Relaxed structures from a DFT study of Al in place of Hf paired with a vacancy of O at the 180° domain wall on (010) in polar orthorhombic (Pca21) Hf0.5Zr0.5O2

They can include metastable forms and reference structures, such as a clean host or a free molecule. Learned potentials proposed many of the starting structures, and made any amorphous part.

The defect with the wall at one place (AlHf27O111Zr28, charge +1), relaxed in r2SCAN+rVV10:
167
Lattice="5.0629 5.2509 0 -5.0629 5.2509 0 0.001 0.0001 35.2089" pbc="T T T"
O -1.212 1.378 0.22
O -3.76 6.513 0.223
O 1.303 6.513 0.223
O -1.212 6.629 0.22
Hf 0.079 2.81 1.151
Zr -2.454 5.081 1.157
Zr 2.609 5.082 1.157
Hf 0.079 8.061 1.151
O -3.11 3.28 2.112
O 1.953 3.28 2.112
O -0.569 4.562 2.141
O -0.569 9.813 2.141
O -0.553 1.939 2.884
O -3.096 5.906 2.909
O 1.967 5.906 2.91
O -0.553 7.19 2.884
Zr -2.426 7.713 3.844
Zr 2.636 7.713 3.845
Hf 0.105 0.18 3.852
Hf 0.105 5.431 3.852
O -1.158 3.868 4.831
O -3.705 4.022 4.829
O 1.358 4.022 4.829
O -1.159 9.119 4.831
O -1.149 1.238 5.237
O -1.15 6.489 5.237
O -3.696 6.653 5.239
O 1.367 6.652 5.24
Hf 0.1 2.803 6.182
Zr -2.431 5.094 6.19
Zr 2.633 5.093 6.19
Hf 0.1 8.053 6.185
O -3.128 3.305 7.181
O 1.933 3.305 7.18
O -0.586 4.541 7.208
O -0.584 9.794 7.208
O -0.573 1.923 7.907
O -3.113 5.925 7.932
O 1.953 5.92 7.936
O -0.569 7.176 7.907
Hf 0.113 0.184 8.883
Hf 0.115 5.426 8.884
Zr -2.419 7.723 8.876
Zr 2.649 7.718 8.873
O -1.149 3.855 9.882
O -3.695 4.034 9.883
O 1.362 4.032 9.887
O -1.15 9.122 9.883
O -1.129 1.236 10.293
O -1.132 6.488 10.273
O -3.68 6.667 10.273
O 1.386 6.666 10.281
Hf 0.11 2.799 11.236
Zr -2.414 5.1 11.218
Zr 2.642 5.103 11.234
Hf 0.118 8.065 11.206
O 1.935 3.312 12.23
O -0.575 4.544 12.243
O -3.135 3.319 12.254
O -0.586 9.786 12.279
O -3.123 5.928 12.944
O -0.558 7.172 12.926
O -0.564 1.935 13.004
O 1.984 5.934 12.984
Hf 0.134 0.183 13.935
Hf 0.124 5.45 13.908
Zr -2.36 7.71 13.878
Zr 2.644 7.747 13.937
O -1.133 3.901 14.913
O 1.382 4.048 14.916
O -3.684 4.086 14.985
O -1.132 9.109 14.962
O -1.129 6.439 15.294
O -3.627 6.693 15.256
O 1.383 6.696 15.293
O -1.081 1.275 15.478
Hf 0.206 2.867 16.116
Zr 2.675 5.086 16.338
Hf 0.084 8.028 16.306
Zr -2.466 5.131 16.361
O 1.851 3.345 17.297
O 1.851 8.567 17.306
O -0.743 4.194 17.449
O -0.669 9.736 17.439
O -0.807 6.94 17.83
O -3.558 5.993 17.931
O 1.817 6.006 17.916
Al -4.92 5.145 18.934
Hf 0.099 5.344 18.962
Zr -2.477 7.643 18.995
Zr 2.541 7.753 19.021
O -1.039 1.082 19.756
O 1.378 4.037 19.92
O -3.771 4.056 19.88
O -1.174 3.743 19.993
O -1.183 8.937 19.987
O -1.112 6.366 20.28
O 1.408 6.65 20.339
O -3.613 6.664 20.44
Hf 0.183 2.803 21.32
Zr -2.449 5.079 21.34
Zr 2.74 5.08 21.263
Hf 0.094 8.007 21.328
O -3.131 3.29 22.233
O -0.529 9.815 22.239
O 1.971 3.348 22.274
O -0.567 4.539 22.29
O -0.653 1.853 22.88
O 1.93 5.912 22.982
O -0.614 7.167 23.003
O -3.126 5.916 23.059
Hf 0.075 0.171 24.01
Hf 0.08 5.414 23.997
Zr -2.46 7.703 24.022
Zr 2.589 7.688 23.979
O 1.292 3.878 24.93
O -1.222 3.987 24.916
O 3.843 4.004 24.919
O 1.289 9.125 24.913
O -1.191 1.267 25.334
O 1.311 1.371 25.371
O -1.192 6.506 25.372
O 1.326 6.619 25.354
Hf 0.027 2.809 26.324
Zr -2.495 5.069 26.321
Zr 2.566 5.08 26.325
Hf 0.035 8.052 26.32
O -1.844 8.522 27.249
O -1.845 3.271 27.255
O -4.385 4.561 27.279
O 0.681 4.564 27.284
O 0.674 1.933 28.033
O 3.227 5.909 28.044
O 0.679 7.179 28.026
O -1.846 5.903 28.051
Hf 0.024 0.174 29.019
Hf 0.019 5.425 29.021
Zr -2.511 7.707 29.012
Zr 2.553 7.707 29.018
O 1.276 3.865 29.966
O -1.241 4.013 29.964
O 3.822 4.014 29.961
O 1.277 9.116 29.966
O -1.234 1.385 30.384
O -3.781 6.492 30.384
O 1.282 6.492 30.382
O -1.235 6.638 30.384
Hf 0.021 2.801 31.347
Hf 0.02 8.053 31.347
Zr -2.511 5.082 31.356
Zr 2.552 5.081 31.355
O -1.845 3.277 32.295
O -4.389 4.562 32.32
O 0.674 4.561 32.32
O -1.845 8.528 32.295
O 0.687 1.937 33.068
O -1.836 5.901 33.096
O 3.227 5.901 33.096
O 0.686 7.187 33.067
Hf 0.04 0.184 34.049
Hf 0.041 5.435 34.049
Zr -2.49 7.705 34.044
Zr 2.573 7.705 34.044
O -1.185 3.887 34.984
O -3.732 4.003 34.986
O 1.331 4.003 34.986
O -1.185 9.138 34.984
